Relaxed surfaces of SrSiN2 (P21/c)

Miller indices refer to the conventional cell with roughly a = 6.0 Å, b = 7.3 Å, c = 5.5 Å, beta = 113.5°. A slab's termination, or an adsorbate's site, needn't be the most stable one. Unless it was free, the lattice is the bulk crystal's, which may come from another functional.

A (120) slab (32 N, 16 Si and 16 Sr atoms), relaxed in r2SCAN:
64
Lattice="5.5091 0 0 0.7229 13.1847 0 0 0 27.3699" pbc="T T F"
Sr 3.735 11.343 8.069
N 0.736 10.903 8.203
Si 0.684 1.938 8.409
N 1.945 0.832 8.472
N 0.834 3.572 8.612
N 4.735 1.24 8.802
Sr 3.505 3.799 9.013
Si 1.148 9.519 8.971
Sr 0.794 5.972 9.27
N 3.563 6.434 9.391
N 2.793 9.337 9.367
Si 3.251 0.925 9.559
N 5.571 8.447 9.678
Si 3.871 8.098 9.87
Sr 1.117 12.426 10.058
N 3.994 12.638 10.545
N 3.088 2.045 10.923
Si 3.497 6.122 11.121
Sr 0.531 2.529 11.341
N 2.012 5.39 11.504
N 4.758 5.05 11.588
N 3.664 7.809 11.646
Si 3.266 0.589 11.917
Sr 0.951 8.373 12.128
Sr 3.705 10.531 12.121
Si 0.666 5.268 12.51
N 1.112 11.206 12.478
N 4.739 0.747 12.792
N 1.982 0.431 13.022
Sr 3.356 3.398 13.161
Si 1.201 12.826 13.201
N 0.802 3.855 13.578
N 0.644 6.47 13.792
Sr 3.599 6.927 14.209
Si 0.967 10.684 14.169
N 4.972 9.895 14.348
N 2.216 9.579 14.577
Si 0.78 5.057 14.86
N 1.057 12.304 14.892
Sr 0.495 1.953 15.242
Sr 3.973 12.979 15.249
Si 3.689 9.737 15.452
N 3.291 2.516 15.724
N 2.197 5.276 15.782
N 4.943 4.935 15.866
Sr 0.914 7.796 16.029
Si 3.458 4.204 16.248
N 3.866 8.28 16.447
N 3.684 10.872 16.825
Sr 1.052 11.084 17.312
Si 3.084 2.227 17.5
N 1.384 1.879 17.692
Si 3.704 9.401 17.811
N 4.162 0.988 18.003
N 3.392 3.891 17.978
Sr 0.652 4.353 18.099
Si 0.298 0.806 18.399
Sr 3.45 6.527 18.357
N 2.22 9.086 18.568
N 0.612 6.753 18.758
N 5.01 9.494 18.898
Si 0.762 8.387 18.961
N 1.433 12.607 19.167
Sr 3.943 12.167 19.301

A (012) slab (40 N, 20 Si and 20 Sr atoms), relaxed in r2SCAN:
80
Lattice="5.9971 0 0 2.1984 15.3965 0 0 0 27.2813" pbc="T T F"
N 6.43 3.239 8.098
Sr 3.103 6.899 8.44
Si 4.975 2.681 8.533
Sr 1.747 10.551 8.746
Si 5.408 13.009 8.729
N 4.535 11.627 8.794
N 6.884 7.823 8.861
Sr 2.046 1.676 8.962
N 3.754 3.791 8.988
N 4.8 14.552 8.989
N 4.726 1.08 9.079
N 7.048 13.237 9.093
N 4.01 8.909 9.445
Sr 6.474 5.224 9.541
Si 6.419 14.924 9.596
Si 5.645 8.325 9.914
Si 4.529 10.456 10.065
Si 3.431 4.177 10.634
N 6.093 9.929 10.663
Sr 3.088 13.706 10.673
N 2.893 5.857 10.863
N 5.492 7.185 11.224
N 2.274 3.123 11.323
N 3.446 11.071 11.266
N 6.634 14.783 11.313
Sr 5.513 1.909 11.446
Sr 2.228 8.383 11.433
N 4.933 4.378 11.576
Si 4.383 6.037 11.828
N 1.706 0.408 11.952
Sr 6.489 12.143 11.989
Si 5.469 15.23 12.502
Si 2.254 1.964 12.582
Sr 1.134 5.062 12.899
Si 3.299 11.225 12.973
N 3.774 1.38 13.246
Sr 5.44 8.864 13.272
N 2.778 12.863 13.402
N 4.242 6.242 13.517
N 2.119 10.123 13.544
N 5.479 14.041 13.737
N 1.157 2.525 13.764
N 4.82 11.301 13.88
N 1.625 7.387 14.035
Sr 8.154 15.3 14.009
Si 4.298 12.938 14.308
Sr 4.265 3.705 14.383
Si 3.145 6.803 14.699
Si 2.128 8.933 14.779
N 3.693 8.359 15.329
Sr 7.106 12.021 15.293
Si 1.016 2.73 15.453
N 6.463 4.389 15.705
Sr 3.171 0.384 15.848
Sr 5.883 6.859 15.835
N 3.125 5.644 15.958
N 6.96 9.38 15.968
N 4.151 13.093 16.015
N 5.904 1.582 16.057
N 2.506 2.91 16.418
Si 1.968 4.59 16.648
Sr 4.51 10.458 16.608
N 7.502 14.235 16.618
Si 3.069 13.708 17.216
Si 5.751 0.442 17.367
Sr 4.922 3.543 17.741
Si 7.175 9.24 17.685
N 3.588 15.254 17.837
N 6.67 7.687 18.203
N 6.547 10.927 18.188
N 1.645 4.976 18.293
Sr 3.353 7.091 18.32
N 2.797 9.612 18.292
N 4.512 0.944 18.421
N 3.063 12.536 18.488
Sr 5.85 13.613 18.535
Si 2.189 11.155 18.552
Si 6.422 6.086 18.748
Sr 2.296 1.868 18.841
N 4.966 5.528 19.183

A (12-2) slab (40 N, 20 Si and 20 Sr atoms), relaxed in r2SCAN with the first 26 atoms held:
80
Lattice="9.1233 0 0 0.4365 11.0129 0 0 0 25.5133" pbc="T T F"
Sr 7.563 3.166 10.903
N 8.009 9.399 10.873
N 2.972 0.653 11.044
Si 7.913 0.103 11.132
Si 3.662 9.926 11.235
Si 0.269 5.559 12.085
Si 4.705 4.37 12.189
N 0.523 3.819 12.277
Sr 5.055 1.306 12.417
N 5.045 6.086 12.447
Sr 0.738 8.59 12.477
N 7.858 6.144 12.563
N 7.898 0.628 12.759
N 3.274 9.237 12.755
Sr 1.312 1.274 13.037
N 3.315 3.72 12.95
N 6.128 3.778 13.066
Sr 6.118 8.558 13.096
N 1.527 6.045 13.237
Si 6.468 5.494 13.324
Si 1.781 4.305 13.428
Si 7.947 10.951 14.278
Si 3.26 9.762 14.382
N 8.201 9.211 14.469
N 3.164 0.465 14.64
Sr 3.61 6.698 14.61
Sr 9.136 1.617 7.909
N 1.845 6.529 8.037
N 3.522 3.97 8.136
Si 3.204 5.612 8.093
N 2.153 0.55 8.248
Si 7.777 4.731 8.19
Sr 4.226 8.924 8.208
N 6.421 3.827 8.348
N 8.124 6.36 8.327
N 6.555 9.773 8.286
Sr 4.615 1.411 8.596
Sr 9.172 8.822 8.642
N 9.265 4.042 8.669
Si 0.57 5.782 8.921
N 4.615 6.234 8.851
Si 4.968 4.472 9.01
Si 1.736 0.085 9.825
Si 6.574 10.078 9.94
N 2.376 9.372 10.144
N 0.184 0.749 10.305
Sr 2.191 3.159 10.311
Sr 6.691 7.057 10.301
N 6.451 0.747 10.375
N 4.805 3.831 10.577
N 0.746 6.172 10.563
N 5.19 9.322 10.73
Sr 3.125 6.984 10.983
Sr 8.048 2.88 14.53
N 5.983 0.542 14.783
N 1.303 3.692 14.95
N 6.367 6.033 14.937
N 4.721 9.117 15.138
Sr 4.481 2.807 15.212
Sr 8.982 6.705 15.202
N 1.865 9.115 15.208
N 8.796 0.492 15.37
Si 5.035 10.8 15.573
Si 9.437 9.779 15.688
Si 6.205 5.392 16.503
Si 1.48 4.082 16.592
N 6.558 3.63 16.663
N 1.908 5.822 16.845
Sr 2.001 1.042 16.871
Sr 6.558 8.453 16.918
N 4.618 0.091 17.228
N 3.049 3.504 17.187
N 4.752 6.037 17.165
Sr 6.946 0.94 17.305
Si 3.395 5.133 17.324
N 9.02 9.314 17.265
Si 7.969 4.252 17.42
N 7.651 5.895 17.377
N 0.205 3.335 17.476
Sr 2.037 8.247 17.604

A (10-1) slab (24 N, 12 Si and 12 Sr atoms), relaxed in r2SCAN:
48
Lattice="6.3204 0 0 0 7.2721 0 0 0 28.9422" pbc="T T F"
Sr 3.867 6.472 7.571
N 6.153 5.784 7.894
N 2.666 4.414 8.077
Si 2.235 2.848 8.466
Si 0.999 4.869 8.668
N 3.225 1.561 8.82
N 0.646 3.045 8.972
Sr 0.138 0.542 9.364
Sr 4.756 4.141 9.863
N 1.112 5.432 10.318
N 3.91 6.548 10.345
Si 3.423 0.957 10.472
Si 2.367 6.211 11.162
N 1.919 0.663 11.348
N 4.589 1.9 11.292
Sr 1.221 3.169 11.726
Sr 5.827 6.676 12.4
N 2.456 5.477 12.705
N 5.178 4.257 12.794
Si 4.664 2.565 12.887
Si 3.629 4.604 13.597
N 3.124 2.91 13.711
N 5.813 1.663 13.782
Sr 2.423 0.477 14.068
Sr 0.763 4.113 14.874
N 3.693 5.299 15.161
N 0.061 6.546 15.231
Si 5.878 0.968 15.346
N 4.329 0.621 16.148
Si 4.842 6.201 16.056
N 0.73 1.841 16.237
Sr 3.679 3.04 16.543
Sr 1.964 6.805 17.216
N 1.266 4.299 17.594
N 4.917 5.537 17.65
Si 0.818 2.575 17.78
Si 6.083 4.593 18.47
N 2.074 1.796 18.624
N 5.597 2.912 18.597
Sr 4.75 0.505 19.079
Sr 3.047 4.178 19.578
N 2.54 6.681 19.97
N 6.282 5.197 20.122
Si 2.187 1.233 20.274
Si 0.951 6.484 20.476
N 0.52 0.778 20.865
N 3.354 2.148 21.048
Sr 5.639 2.836 21.371

A (121) slab (40 N, 20 Si and 20 Sr atoms), relaxed in r2SCAN:
80
Lattice="9.6349 0 0 0.5827 9.6096 0 0 0 27.9818" pbc="T T F"
N 1.895 5.77 7.565
Si 3.015 4.986 8.471
Sr 9.758 3.657 8.554
Si 0.977 6.815 8.561
N 4.552 5.269 9.077
Sr 3.284 1.293 9.188
N 9.209 6.201 9.204
N 1.81 8.124 9.204
N 7.52 2.565 9.31
N 5.446 0.178 9.534
N 2.51 3.71 9.493
Sr 4.465 7.786 9.596
Si 6.221 1.625 10.042
N 0.257 1.126 10.102
Sr 7.091 4.974 10.092
Si 4.059 4.106 10.366
Sr 8.132 8.375 10.474
Si 1.512 9.238 10.518
Si 8.514 2.017 10.644
N 4.962 2.714 10.623
N 3.091 9.518 11.307
N 7.223 1.179 11.502
N 9.177 3.398 11.461
Sr 1.225 5.893 11.48
N 5.652 7.071 11.655
N 3.65 4.85 11.834
N 0.761 8.431 11.909
Sr 1.896 2.521 12.014
Sr 4.913 0.04 12.403
N 7.93 5.641 12.47
Si 4.349 6.254 12.549
Si 2.334 8.693 12.689
Si 8.781 4.235 12.903
Si 6.664 6.626 13.034
Sr 5.733 3.251 13.14
N 3.048 7.203 13.127
Sr 8.6 0.75 13.587
N 0.667 4.628 13.742
N 5.363 5.789 13.915
N 7.297 7.97 13.868
N 3.393 2.157 14.067
N 2.043 9.585 14.114
N 8.09 3.318 14.24
Sr 9.791 7.196 14.395
Sr 3.024 4.695 14.842
N 5.709 0.742 14.855
Si 2.092 1.32 14.948
Si 9.611 3.711 15.079
Si 7.005 8.862 15.292
Si 4.408 1.691 15.433
N 0.827 2.304 15.512
Sr 3.844 7.905 15.579
Sr 6.861 5.425 15.967
N 5.106 3.095 16.148
N 8.578 9.124 16.073
N 3.105 0.874 16.327
Sr 7.532 2.052 16.502
N 9.215 4.548 16.52
N 1.534 6.767 16.48
N 6.248 8.037 16.674
Si 9.878 5.928 17.338
N 3.795 5.231 17.359
Si 7.827 8.317 17.464
Sr 1.208 9.18 17.508
Si 4.698 3.839 17.616
Sr 1.666 2.971 17.89
Si 2.535 6.321 17.94
N 8.499 6.82 17.88
Sr 4.292 0.159 18.385
N 3.311 7.768 18.448
N 6.247 4.235 18.489
N 1.237 5.38 18.671
N 9.183 1.745 18.778
Sr 5.473 6.652 18.794
N 7.53 9.431 18.778
N 4.205 2.677 18.904
Si 7.78 1.131 19.421
Sr 8.633 4.289 19.428
Si 5.742 2.959 19.511
N 6.862 2.176 20.417

A (23-1) slab (48 N, 24 Si and 24 Sr atoms), relaxed in r2SCAN:
96
Lattice="10.229 0 0 -3.7071 11.4815 0 0 0 27.5507" pbc="T T F"
N 4.412 0.054 7.727
Si 1.508 10.08 8.048
Si 3.062 0.698 8.391
N 0.729 8.673 8.404
N 3.092 10.461 8.465
Sr -0.895 6.816 8.684
Sr 9.28 0.907 8.854
N 1.739 0.018 9.224
N 3.182 2.196 9.161
Sr 5.988 1.62 9.432
Sr 2.345 7.228 9.636
N 8.214 3.114 9.658
N 0.508 5.004 9.78
Si 5.828 7.67 9.903
N 5.291 9.246 9.881
Si 3.752 10.002 9.97
N 4.825 6.368 10.123
Si 1.956 1.49 10.25
N 7.488 7.501 10.189
Si -0.497 3.61 10.297
N 0.434 2.153 10.555
Sr 3.414 4.283 10.62
Sr -0.152 9.941 10.646
N 3.944 11.468 10.931
N 2.683 9.17 11.133
Sr 6.867 4.911 11.217
Si 0.337 5.578 11.427
N -0.31 7.18 11.449
Sr 6.732 10.742 11.439
N 5.213 2.649 11.669
Si -1.939 7.639 11.719
N 2.643 1.053 11.757
N -0.724 4.295 11.984
Si 2.885 10.643 12.091
N 1.865 5.652 12.215
Si 4.249 1.302 12.32
Sr 8.118 2.032 12.404
N 1.314 11.259 12.367
Sr 4.415 7.783 12.574
N -1.824 9.198 12.574
N 7.332 6.856 12.978
Sr 1.16 2.672 13.209
Si 5.064 3.316 13.308
N 4.265 4.831 13.31
Sr 1.135 8.381 13.298
N 9.831 0.36 13.607
N 3.598 10.267 13.598
Si 2.712 5.441 13.681
N 4.105 1.976 13.944
Si 7.517 8.377 13.87
N 6.631 3.551 13.953
N 5.964 8.987 14.24
Si 5.165 10.502 14.243
Sr -1.135 5.437 14.252
Sr -1.16 11.146 14.342
N 2.897 6.962 14.573
N 1.824 4.621 14.977
Sr 5.814 6.036 14.976
Sr 5.818 0.305 15.147
Si 9.687 1.035 15.231
N 8.915 2.559 15.183
N -1.865 8.166 15.336
Si 7.344 3.175 15.46
N 0.724 9.523 15.566
N 1.064 1.283 15.793
Si 1.939 6.179 15.831
N 5.015 11.169 15.881
Sr 3.497 3.076 16.112
N 0.31 6.638 16.101
Si -0.337 8.24 16.124
Sr 3.362 8.907 16.333
N 7.546 4.648 16.417
N 6.285 2.35 16.62
Sr 0.152 3.877 16.905
Sr 6.815 9.535 16.931
N 3.273 0.183 16.995
Si 1.752 0.847 17.301
Si 0.497 10.208 17.254
N 2.741 6.317 17.362
N 5.404 7.45 17.428
Si 6.477 3.816 17.581
Si 4.401 6.148 17.647
N 4.938 4.572 17.669
N -0.508 8.814 17.771
Sr 7.884 6.59 17.915
N 2.015 10.704 17.892
Sr 7.948 0.716 18.119
N 1.968 2.319 18.326
N 0.525 0.14 18.39
Sr 4.656 1.429 18.697
Sr 0.895 7.002 18.867
N 7.137 3.357 19.086
N -0.729 5.145 19.147
Si 0.645 1.638 19.16
Si 8.721 3.738 19.502
N -0.705 2.282 19.823

A (21-1) slab (32 N, 16 Si and 16 Sr atoms), relaxed in r2SCAN:
64
Lattice="9.1233 0 0 -3.915 8.8037 0 0 0 25.9297" pbc="T T F"
N 1.409 5.182 7.736
Sr 0.047 3.249 7.888
N 4.193 4.25 8.259
N 7.049 4.313 8.306
Si 5.574 5.097 8.362
N 1.396 8.187 8.586
Si 2.589 4.543 8.818
Si 1.197 6.502 8.838
Sr 5.361 1.918 8.942
Sr -1.101 8.478 8.904
Sr 3.866 7.98 9.304
N 1.997 3.017 9.424
N 5.96 6.441 9.361
Si -1.679 5.378 9.683
N -0.303 6.34 9.768
N 2.498 5.901 9.982
N 7.358 1.662 10.365
N 3.752 1.082 10.842
Si 2.268 2.053 10.803
N 1.011 0.896 11.021
N -1.922 4.595 11.175
Sr 4.448 5.033 11.421
Sr 1.48 7.979 11.534
Si 8.527 1.086 11.557
Si 7.006 2.932 11.567
Sr 0.74 4.679 11.712
Sr -2.244 7.43 11.95
N 4.071 8.341 12.142
N 2.703 3.012 12.25
Si 4.085 1.906 12.369
N 5.51 2.838 12.403
N -0.835 2.437 12.675
N -0.174 6.827 13.254
N 2.605 6.427 13.527
Si 4.029 7.358 13.561
N 5.412 6.252 13.679
N 4.044 0.923 13.788
Sr 1.235 1.834 13.98
Sr -1.748 4.586 14.217
Sr 6.635 1.285 14.396
Si 1.109 6.332 14.362
Si -0.413 8.178 14.373
Sr 3.667 4.231 14.509
N 0.914 4.669 14.755
N -2.02 8.368 14.908
Si 5.847 7.212 15.126
N 4.363 8.183 15.087
N 0.756 7.603 15.565
N 5.616 3.364 15.948
N -0.705 2.925 16.162
Si 0.671 3.886 16.246
N 6.117 6.248 16.506
Sr 4.249 1.285 16.625
N 2.155 2.823 16.568
Sr 0.092 0.786 17.026
Sr 2.754 7.346 16.988
Si 6.918 2.763 17.092
Si 5.526 4.722 17.112
N 6.719 1.077 17.344
Si 2.541 4.168 17.567
N 1.066 4.951 17.624
N 3.921 5.015 17.671
Sr -1.055 6.015 18.041
N 6.706 4.083 18.194
